Relaxed structures: amorphous As26In17Se57

A learned potential made each cell by melting and quenching, and DFT then relaxed it at 0 K.

A cell of the glass, with its volume free (As25In17Se56), relaxed in r2SCAN+rVV10:
98
Lattice="13.9264 0 0 0 13.9264 0 0 0 13.9264" pbc="T T T"
As 3.491 1.992 0.125
Se 6.672 5.63 0.089
In 12.432 5.559 0.219
As 3.694 8.409 0.214
As 1.199 8.843 0.318
In 3.929 11.983 0.255
Se 5.314 0.347 0.401
As 9.51 10.163 0.696
Se 12.288 13.866 0.701
Se 11.954 9.895 0.89
Se 9.103 2.838 1.21
In 2.035 5.051 1.31
Se 1.68 0.943 1.352
Se 10.231 6.318 1.42
Se 0.334 7.075 1.667
Se 1.782 11.615 1.716
Se 13.455 3.631 1.885
Se 5.646 10.769 1.913
Se 3.999 3.415 2.053
Se 3.81 7.031 2.307
As 6.092 6.037 2.419
Se 7.49 7.933 2.803
Se 7.895 13.381 3.204
As 12.493 10.333 3.274
As 8.985 3.708 3.455
As 5.529 12.476 3.515
In 2.176 2.051 3.75
As 11.184 12.466 3.698
As 6.803 2.531 3.806
Se 9.122 11.169 3.821
Se 10.788 8.99 4.214
Se 10.139 1.869 4.569
In 6.593 8.902 5.03
As 8.033 0.872 5.222
As 5.923 4.361 5.238
Se 4.118 0.982 5.259
Se 0.244 1.119 5.308
Se 2.342 4.357 5.278
Se 2.328 11.401 5.301
Se 12.131 4.787 5.528
Se 0.303 8.147 5.483
Se 6.137 11.421 5.606
Se 4.201 7.97 5.841
Se 11.587 12.548 6.043
As 4.097 3.136 6.497
Se 8.59 8.242 6.701
In 10.295 10.333 6.669
In 0.26 3.407 6.847
Se 7.7 4.782 6.751
In 2.117 13.695 6.814
As 0.172 10.089 6.856
As 3.755 10.383 6.937
As 10.658 3.778 7.223
In 12.764 6.824 7.262
As 5.508 7.112 7.749
Se 6.125 1.71 8.128
Se 12.171 9.249 8.315
Se 12.235 2.382 8.505
Se 1.902 9.379 8.472
Se 8.5 11.562 8.561
Se 3.999 12.624 8.562
Se 2.216 2.156 8.684
Se 4.156 5.413 8.7
Se 0.625 5.471 8.69
Se 10.619 5.719 8.734
Se 0.185 13.011 8.695
In 6.56 4.237 9.181
In 7.973 8.955 9.195
As 8.071 0.82 9.311
Se 5.266 9.046 9.272
In 4.295 0.948 10.041
As 0.598 1.018 10.107
In 12.579 4.615 10.21
In 2.076 11.573 10.178
Se 7.74 6.344 10.395
Se 8.649 2.792 10.573
In 9.893 11.61 10.753
Se 10.18 9.007 10.866
Se 11.54 13.597 10.994
Se 6.753 13.731 11.157
Se 5.078 3.123 11.516
In 5.738 7.519 11.508
Se 13.718 10.627 11.544
Se 2.242 0.094 11.683
As 0.794 8.324 11.783
Se 12.761 6.991 11.902
Se 3.748 10.55 12.025
As 6.937 1.91 12.401
Se 11.75 3.493 12.437
Se 3.537 6.662 12.491
Se 6.904 9.597 12.596
Se 1.558 4.116 12.819
As 8.972 8.419 12.906
As 10.55 0.253 13.081
Se 8.974 12.123 13.276
As 0.024 2.476 13.742
As 9.009 4.904 13.874
In 13.79 11.816 13.896

A cell of the glass, with its volume free (As27In17Se58), relaxed in r2SCAN+rVV10:
102
Lattice="14.2377 0 0 0 14.2377 0 0 0 14.2377" pbc="T T T"
As 12.169 2.246 0.009
Se 1.778 7.043 0.148
Se 10.445 11.903 0.127
In 7.572 8.082 0.181
As 7.063 13.46 0.394
As 11.45 9.749 0.541
As 2.431 9.269 0.745
As 1.502 3.509 0.98
Se 8.351 1.127 1.106
In 5.187 5.464 1.146
In 4.487 1.264 1.191
Se 12.683 5.537 1.232
As 0.203 10.697 2.01
Se 2.083 1.499 2.116
Se 4.505 9.328 2.161
Se 7.284 6.695 2.388
Se 5.617 13.331 2.379
Se 5.888 3.178 2.521
Se 1.98 12.228 2.655
Se 11.035 5.409 2.931
Se 3.211 5.743 2.95
Se 0.724 8.829 3.354
Se 12.673 11.877 3.513
In 7.752 0.476 3.55
Se 10.759 9.083 3.808
As 5.337 7.518 3.986
As 4.114 3.832 4.118
Se 14.156 2.9 4.273
In 2.943 10.193 4.301
Se 10.212 1.612 4.446
Se 6.96 9.32 4.686
Se 8.567 12.455 4.685
In 0.524 12.993 4.83
In 11.789 3.842 4.855
As 12.552 9.97 5.096
Se 9.093 5.363 5.288
In 9.074 7.936 5.377
Se 5.794 5.05 5.472
Se 4.612 12.032 5.625
Se 2.272 0.698 5.652
Se 6.544 1.543 5.693
Se 3.624 8.228 5.995
In 10.539 13.63 5.995
As 0.356 2.05 6.415
Se 1.173 11.031 6.456
Se 13.143 0 6.665
Se 12.608 6.826 6.705
In 8.974 2.348 6.772
Se 2.253 4.746 6.934
In 5.531 9.848 6.933
Se 11.416 11.151 6.942
In 7.101 13.427 6.858
Se 11.55 3.289 7.47
As 4.48 5.454 7.481
In 2.878 13.019 7.455
In 10.286 5.611 7.659
Se 7.74 11.074 8.011
Se 9.292 0.152 8.207
Se 9.151 8.07 8.152
Se 6.782 7.455 8.369
In 13.602 11.901 8.4
As 1.11 7.503 8.488
Se 8.118 4.113 8.644
As 13.58 5.748 8.607
As 4.98 3.242 8.654
Se 2.501 2.976 8.821
Se 5.12 13.911 8.783
As 11.855 8.697 9.408
Se 4.248 10.175 9.381
Se 14.198 9.354 9.656
Se 1.442 12.865 9.67
Se 2.639 6.852 10.311
As 7.538 11.804 10.269
Se 11.577 12.129 10.32
As 9.387 2.986 10.433
Se 12.044 6.521 10.376
As 5.671 8.379 10.353
As 5.088 12.214 10.5
Se 5.258 4.573 10.685
Se 2.897 1.391 11.172
Se 7.636 1.543 11.25
As 7.657 9.581 11.309
As 0.581 0.728 11.383
In 2.652 4.133 11.414
As 11.037 9.981 11.411
As 8.538 4.894 11.89
Se 0.156 4.599 12.001
As 1.335 7.991 12.187
Se 11.323 1.181 12.289
As 6.641 3.378 12.422
Se 2.871 9.789 12.632
In 12.23 13.01 12.8
Se 12.96 9.804 12.873
Se 5.873 6.524 13.119
Se 0.572 13.318 13.122
Se 5.342 0.21 13.202
As 0.19 2.571 13.27
Se 6.664 10.315 13.338
As 11.6 4.545 13.546
Se 10.115 7.996 13.745
Se 3.552 3.709 13.955
Se 9.292 4.431 14.157

A cell of the glass, with its volume free (As25In17Se56), relaxed in r2SCAN+rVV10:
98
Lattice="14.0466 0 0 0 14.0466 0 0 0 14.0466" pbc="T T T"
Se 3.302 3.099 0.102
As 10.789 4.807 0.294
Se 4.36 7.461 0.42
Se 11.766 0.746 0.638
Se 0.061 3.505 0.767
As 10.882 11.726 0.821
As 8.707 2.13 1.018
Se 8.889 6.104 0.98
In 13.268 7.962 1.188
Se 7.893 13.879 1.215
As 3.688 0.186 1.378
Se 1.264 9.823 1.412
Se 6.549 3.063 1.509
Se 1.345 0.058 1.644
Se 4.301 11.841 1.732
Se 1.326 6.285 2.06
Se 7.388 8.909 2.141
As 12.334 4.222 2.195
As 9.508 7.833 2.597
As 11.823 1.878 2.802
As 2.272 8.306 3.036
In 1.784 11.941 3.015
As 7.844 11.131 3.078
Se 10.219 11.244 3.078
Se 9.491 2.264 3.33
Se 5.492 6.193 3.507
Se 3.196 2.869 3.595
As 7.531 4.882 3.586
Se 12.527 7.827 3.722
As 4.065 0.738 3.794
Se 6.259 0.323 4.533
Se 13.815 10.988 4.512
Se 8.983 6.864 4.765
As 0.41 8.575 4.838
Se 4.432 9.831 4.908
In 6.556 8.195 5.027
Se 2.801 13.25 5.16
In 4.445 4.366 5.382
Se 6.963 3.651 5.518
As 11.975 4.563 5.512
Se 7.951 10.666 5.486
Se 13.938 3.121 5.576
Se 2.523 6.263 5.641
In 5.569 12.049 5.628
Se 11.782 13.861 6.02
In 14.027 12.47 6.669
Se 12.789 6.289 6.976
Se 10.562 3.387 7.135
Se 8.507 0.001 7.238
Se 3.273 2.938 7.351
In 1.133 4.699 7.516
Se 2.672 9.872 7.569
In 12.781 1.827 7.739
In 3.704 7.384 7.717
Se 6.317 7.364 7.684
As 10.541 12.902 7.87
Se 5.059 13.298 8.041
Se 0.977 0.254 8.241
Se 6.883 3.351 8.638
Se 13.216 10.799 8.588
Se 7.355 10.74 8.764
In 11.633 5.031 9.1
As 7.247 13.142 9.105
As 10.238 8.582 9.43
In 4.408 11.062 9.367
Se 2.436 6.01 9.52
As 1.153 9.739 9.521
Se 13.712 3.513 9.601
In 4.28 3.913 9.562
Se 11.323 0.319 9.66
In 7.33 5.741 9.771
As 8.627 2.375 10.056
Se 12.17 7.478 10.175
In 13.67 13.113 10.218
Se 4.828 8.858 10.719
Se 10.397 10.709 10.669
Se 2.119 11.662 10.673
Se 9.622 4.451 10.854
Se 3.91 1.672 10.991
Se 8.696 7.626 11.112
In 7.296 9.826 11.281
Se 5.444 5.357 11.586
As 12.315 10.041 11.998
Se 7.677 1.529 12.054
As 2.156 2.928 12.051
Se 5.453 12.622 12.331
Se 0.678 0.982 12.404
Se 1.127 8.009 12.578
Se 13.061 12.216 12.656
In 5.694 3.066 12.936
In 3.395 9.307 12.91
As 12.812 2.327 13.152
Se 12.283 6.369 13.376
As 3.407 11.899 13.434
As 7.027 11.163 13.52
As 8.988 12.725 13.473
As 2.381 6.291 13.827
Se 11.072 9.443 14.038

A cell of the glass, with its volume free (As27In17Se58), relaxed in r2SCAN+rVV10:
102
Lattice="14.2162 0 0 0 14.2162 0 0 0 14.2162" pbc="T T T"
In 7.375 4.112 0.146
Se 2.854 3.95 0.324
Se 9.269 5.936 0.291
As 11.144 3.056 0.41
Se 9.045 1.903 0.615
Se 10.297 12.471 0.647
Se 14.204 12.581 0.83
Se 3.334 0.569 1.251
Se 2.286 10.32 1.349
In 12.746 6.846 1.389
In 12.04 10.743 1.441
Se 12.498 1.243 1.575
As 1.032 3.2 1.617
Se 1.133 7.091 1.912
Se 5.807 3.071 1.97
Se 4.514 7.819 2.443
Se 4.752 13.42 2.578
Se 11.319 8.603 2.751
As 2.535 1.864 3.108
In 7.948 2.34 3.092
Se 12.545 4.79 3.062
As 6.412 6.614 3.148
In 2.492 12.303 3.132
In 10.851 13.887 3.078
As 0.735 5.073 3.256
As 7.905 8.622 3.412
Se 8.275 13.914 3.722
Se 9.218 4.544 3.816
Se 0.908 0.144 3.862
Se 12.312 11.928 3.959
Se 6.695 10.509 4.406
In 4.408 9.191 4.612
Se 3.667 4.892 4.717
In 11.08 9.848 5.229
Se 2.241 10.569 5.155
Se 11.361 1.524 5.251
As 13.681 7.307 5.426
Se 9.095 7.921 5.413
As 5.796 5.735 5.466
Se 0.558 3.389 5.751
As 9.592 3.643 5.948
Se 7.411 2.255 5.971
As 8.053 14.139 6.151
Se 12 5.764 6.323
In 1.403 0.997 6.432
Se 3.929 0.192 6.638
As 2.308 4.705 6.745
Se 5.132 7.713 6.707
Se 13.175 9.273 6.67
As 10.485 0.188 6.985
Se 1.305 6.913 6.98
In 7.418 9.392 6.953
Se 9.538 11.297 6.99
In 2.915 12.03 7.258
Se 0.264 13.022 7.487
Se 8.28 5.27 7.648
Se 5.637 11.235 7.816
As 11.464 7.068 8.274
Se 4.864 3.815 8.576
Se 11.468 3.514 8.682
In 7.328 2.956 8.762
Se 9.856 1.771 8.917
In 4.177 1.324 9.114
Se 1.517 1.861 9.144
As 10.233 10.315 9.156
Se 6.768 0.325 9.264
As 10.019 5.353 9.342
Se 8.343 8.86 9.449
As 13.389 6.37 9.725
As 4.791 10.109 9.74
Se 2.628 11.111 9.668
As 0.713 13.89 9.75
Se 12.663 0.403 10.053
Se 14.13 8.595 10.323
Se 5.706 6.781 10.382
As 3.202 7.403 10.473
Se 9.933 12.297 10.53
Se 2.321 5.23 11.019
Se 6.109 11.567 11.233
In 4.882 4.234 11.32
As 13.326 2.36 11.35
Se 7.566 3.376 11.62
As 11.859 6.26 11.726
As 12.17 8.772 11.748
In 6.56 0.914 11.816
Se 4.07 1.682 11.834
Se 11.121 2.134 12.393
As 8.769 7.292 12.566
As 6.249 7.618 12.585
Se 3.018 8.37 12.643
In 8.771 11.535 12.707
Se 3.164 12.828 12.817
Se 0.479 1.163 12.973
Se 13.365 5.366 13.376
As 5.129 11.651 13.444
In 1.803 6.165 13.623
As 1.445 11.221 13.554
Se 5.329 5.721 13.718
As 12.754 14.092 13.736
Se 6.944 13.398 13.795
Se 13.239 9.046 13.864
Se 8.942 9.271 13.947

A cell of the glass, with its volume free (As25In17Se56), relaxed in r2SCAN+rVV10:
98
Lattice="14.0596 0 0 0 14.0596 0 0 0 14.0596" pbc="T T T"
As 0.751 2.949 0.049
Se 10.567 2.604 0.201
Se 10.086 9.566 0.228
Se 7.584 6.534 0.265
As 4.665 9.469 0.398
In 8.104 11.154 1.009
Se 8.963 13.568 1.013
Se 0.357 8.268 1.305
Se 11.329 6.052 1.417
Se 12.538 12.399 1.518
Se 5.177 0.378 1.786
Se 13.695 2.76 2.165
In 9.306 7.667 2.164
Se 8.003 3.349 2.314
In 0.474 0.027 2.423
Se 5.076 6.811 2.429
Se 3.583 3.735 2.566
Se 2.113 11.782 2.566
As 4.989 10.447 2.712
In 13.652 10.329 2.806
As 10.489 12.897 2.811
As 3.353 1.348 2.897
Se 7.332 9.667 2.988
In 7.194 1.05 3.313
As 3.653 8.457 3.491
Se 10.919 1.016 3.572
Se 11.361 8.905 3.713
As 9.645 4.297 3.853
As 5.385 4.976 3.956
In 1.234 3.857 4.08
Se 1.121 6.478 4.068
Se 8.508 6.32 4.394
Se 7.704 12.897 4.56
As 10.144 10.545 4.969
As 1.948 11.933 4.988
Se 0.54 13.924 5.024
Se 0.535 9.986 5.202
As 3.698 1.018 5.343
Se 12.843 4.036 5.385
As 13.299 6.306 5.476
Se 5.864 2.117 5.555
As 4.843 8.116 5.641
Se 11.939 11.918 5.673
Se 9.059 2.919 5.823
Se 4.163 5.78 5.892
In 10.794 0.217 6.057
Se 2.398 2.814 6.199
In 6.813 13.948 6.703
As 7.84 8.392 6.883
Se 3.106 9.201 6.883
Se 10.13 9.218 7.111
Se 6.736 10.436 7.413
Se 12.333 1.762 7.462
As 0.758 6.779 7.584
Se 10.854 5.648 7.906
As 9.4 3.779 8.044
Se 7.299 5.08 8.054
Se 9.078 13.986 8.126
In 9.018 11.36 8.355
Se 5.076 13.545 8.584
Se 13.05 7.975 8.687
Se 0.744 4.761 8.812
As 8.311 6.994 9.046
Se 2.092 11.602 9.043
As 3.85 9.96 9.062
Se 12.022 11.509 9.162
In 12.491 0.146 9.39
As 6.089 1.368 9.674
Se 4.363 4.474 9.726
In 0.304 9.922 9.907
In 12.443 5.511 10.135
Se 2.544 8.412 10.455
Se 6.518 7.741 10.574
As 3.945 2.249 10.693
Se 11.77 2.97 10.762
Se 0.548 0.255 10.858
Se 8.844 10.831 10.916
In 2.308 5.779 11.001
As 11.091 11.504 11.423
Se 7.047 0.198 11.536
Se 10.795 13.908 11.511
Se 7.829 3.821 11.684
Se 10.504 6.883 11.725
In 5.762 5.475 11.871
Se 13.965 5.841 12.303
Se 13.63 9.999 12.469
In 8.286 8.455 12.566
As 13.158 14.01 12.705
As 12.498 2.407 12.927
Se 4.584 2.35 12.964
As 6.988 1.978 13.098
Se 3.66 5.964 13.238
Se 6.387 10.564 13.162
As 1.574 8.849 13.255
In 9.661 5.032 13.553
In 12.382 7.649 13.603
Se 2.865 10.842 13.584
Se 1.44 0.643 14.043

A cell of the glass, with its volume free (As27In17Se58), relaxed in r2SCAN+rVV10:
102
Lattice="14.1575 0 0 0 14.1575 0 0 0 14.1575" pbc="T T T"
Se 4.777 2.126 0.058
Se 0.925 10.525 0.394
As 9.08 6.913 0.617
Se 12.443 13.008 0.68
Se 7.048 0.151 0.759
As 8.391 9.303 0.908
In 4.508 13.689 1.04
In 0.416 5.205 1.599
Se 7.199 5.802 1.614
As 8.545 12.586 1.591
In 0.968 1.333 1.708
Se 12.879 3.075 1.709
Se 12.972 7.289 1.662
Se 4.456 11.038 1.797
Se 10.352 10.009 2.137
In 8.212 2.272 2.191
As 4.39 4.525 2.265
Se 10.135 0.185 2.372
Se 13.729 13.438 2.645
As 11.271 5.88 2.725
Se 2.151 3.599 2.807
Se 2.709 7.376 2.774
As 2.446 11.794 2.994
Se 3.122 0.032 3.186
Se 5.737 2.841 3.393
Se 9.514 3.631 4.062
Se 13.233 9.81 4.095
Se 7.249 10.087 4.108
As 3.755 5.819 4.309
Se 13.109 5.51 4.357
As 9.562 9.758 4.419
Se 10.06 7.207 4.498
In 1.468 8.776 4.613
Se 7.678 0.142 4.705
As 10.08 0.419 4.833
In 7.266 4.539 4.87
Se 5.939 6.833 4.877
Se 3.067 10.769 5.114
In 13.158 11.999 5.58
As 12.574 3.615 5.829
Se 10.57 12.431 5.779
In 12.344 7.876 5.922
Se 1.074 13.662 6.044
Se 0.815 3.483 6.188
Se 5.037 12.924 6.328
As 5.122 2.176 6.506
In 6.346 10.663 6.526
Se 0.701 7.725 6.876
As 6.747 0.298 6.962
Se 6.682 3.802 7.377
As 8.941 8.644 7.351
In 5.703 6.684 7.628
Se 4.502 9.089 7.612
Se 11.978 4.93 7.75
As 1.768 12.165 7.908
Se 12.224 1.037 7.972
In 0.774 1.505 7.989
Se 3.305 5.373 8.005
Se 13.801 10.987 8.015
Se 11.196 8.801 8.086
In 0.447 5.396 8.256
Se 3.71 1.597 8.416
Se 8.189 6.66 8.47
Se 8.003 10.547 8.57
In 12.81 13.102 9.449
Se 9.582 3.027 9.667
As 3.469 3.691 9.7
Se 5.35 12.816 9.704
Se 1.231 13.653 9.849
As 11.91 2.743 9.859
Se 1.061 3.411 10.04
In 5.258 10.162 10.065
Se 14.082 7.336 10.195
As 2.517 7.854 10.531
Se 11.167 11.562 10.675
Se 5.373 7.603 10.79
Se 2.533 10.253 10.766
Se 6.633 2.695 11.117
Se 11.842 0.98 11.711
Se 8.459 13.279 11.669
As 12.966 10.447 11.795
In 9.129 1.664 11.863
As 4.839 1.491 12
As 5.873 13.062 11.987
Se 11.98 4.803 12.152
As 13.469 6.628 12.452
Se 8.475 6.74 12.462
Se 6.211 10.806 12.644
As 9.28 10.021 12.856
Se 4.552 5.049 12.96
As 2.307 7.696 13.003
Se 3.196 12.943 12.998
Se 1.388 5.417 13.127
As 4.818 7.368 13.136
As 14.1 12.248 13.224
Se 1.294 1.637 13.323
In 13.11 2.689 13.284
In 7.129 4.609 13.283
Se 11.568 9.226 13.308
As 9.8 12.373 13.534
As 3.241 10.644 13.665
Se 9.249 3.138 14.052
